Relaxed surfaces of NiPt3 (R-3m)

Miller indices refer to the conventional cell with roughly a = 2.7 Å, c = 26.7 Å. A slab's termination, or an adsorbate's site, needn't be the most stable one. Unless it was free, the lattice is the bulk crystal's, which may come from another functional.

A (0001) slab (NiPt3, net moment 1.9 μB), relaxed in r2SCAN with the first 2 atoms held:
4
Lattice="2.7369 0 0 -1.3684 2.3702 0 0 0 20.7135" pbc="T T F"
Pt 0 0 5.862
Ni 0 1.58 7.908
Pt 1.368 0.79 9.926
Pt 0 0 12.333

A (0001) slab with H2O added as an adsorbate (H2Ni7OPt21, net moment 12.1 μB), relaxed in r2SCAN with the first 14 atoms held:
31
Lattice="-1.3684 7.1106 0 -6.8422 2.3702 0 0 0 20.7135" pbc="T T F"
Pt 0 0 5.862
Pt -4.105 2.37 5.862
Pt -1.368 2.37 5.862
Pt -5.474 4.74 5.862
Pt -2.737 4.74 5.862
Pt -6.842 7.111 5.862
Pt -4.105 7.111 5.862
Ni -2.737 1.58 7.908
Ni -6.842 3.95 7.908
Ni -4.105 3.95 7.908
Ni -1.368 3.95 7.908
Ni -5.474 6.321 7.908
Ni -2.737 6.321 7.908
Ni -6.842 8.691 7.908
Pt -1.369 0.791 9.936
Pt -5.474 3.16 9.913
Pt -2.739 3.161 9.921
Pt -6.844 5.531 9.922
Pt -4.106 5.531 9.936
Pt -1.368 5.53 9.923
Pt -5.472 7.899 9.944
Pt -6.841 2.383 12.329
Pt -4.132 2.393 12.325
Pt -1.384 2.394 12.328
Pt -5.494 4.736 12.326
Pt -2.74 4.741 12.329
Pt -6.872 7.113 12.326
Pt -4.127 7.123 12.321
O -3.964 7.042 14.712
H -3.803 6.089 14.771
H -3.084 7.443 14.77

A (0001) slab with H2O added as an adsorbate (H2Ni7OPt21, net moment 12.8 μB), relaxed in r2SCAN with the first 14 atoms held:
31
Lattice="-1.3684 7.1106 0 -6.8422 2.3702 0 0 0 20.7135" pbc="T T F"
Pt 0 0 5.85
Pt -4.105 2.37 5.85
Pt -1.368 2.37 5.85
Pt -5.474 4.74 5.85
Pt -2.737 4.74 5.85
Pt -6.842 7.111 5.85
Pt -4.105 7.111 5.85
Pt -1.368 0.79 8.257
Pt -5.474 3.16 8.257
Pt -2.737 3.16 8.257
Pt -6.842 5.531 8.257
Pt -4.105 5.531 8.257
Pt -1.368 5.531 8.257
Pt -5.474 7.901 8.257
Ni -2.735 1.58 10.272
Ni -6.842 3.93 10.279
Ni -1.368 3.949 10.272
Ni -4.109 3.951 10.271
Ni -5.472 6.318 10.274
Ni -2.719 6.332 10.279
Ni -6.86 8.701 10.279
Pt -4.101 2.371 12.324
Pt -1.37 2.375 12.323
Pt -5.471 4.744 12.324
Pt -2.74 4.736 12.324
Pt -6.84 7.106 12.324
Pt -4.109 7.113 12.325
Pt 0 0.004 12.35
H -2.063 6.285 14.992
O -1.353 6.938 14.988
H -7.388 8.78 14.995

A (0001) slab with NH3 added as an adsorbate (H3NNi7Pt21, net moment 12.8 μB), relaxed in r2SCAN with the first 14 atoms held:
32
Lattice="-1.3684 7.1106 0 -6.8422 2.3702 0 0 0 20.7135" pbc="T T F"
Pt 0 0 5.862
Pt -4.105 2.37 5.862
Pt -1.368 2.37 5.862
Pt -5.474 4.74 5.862
Pt -2.737 4.74 5.862
Pt -6.842 7.111 5.862
Pt -4.105 7.111 5.862
Ni -2.737 1.58 7.908
Ni -6.842 3.95 7.908
Ni -4.105 3.95 7.908
Ni -1.368 3.95 7.908
Ni -5.474 6.321 7.908
Ni -2.737 6.321 7.908
Ni -6.842 8.691 7.908
Pt -5.473 3.161 9.908
Pt -2.738 3.163 9.92
Pt -6.843 5.529 9.921
Pt -1.366 5.53 9.921
Pt -1.368 0.792 9.958
Pt -4.104 5.53 9.959
Pt -5.476 7.9 9.957
Pt -6.814 2.375 12.329
Pt -4.121 2.39 12.329
Pt -1.364 2.396 12.334
Pt -5.481 4.714 12.328
Pt -2.713 4.724 12.334
Pt -6.864 7.099 12.334
Pt -4.103 7.11 12.344
N -4.105 7.107 14.432
H -4.124 6.144 14.751
H -4.93 7.604 14.751
H -3.262 7.572 14.753
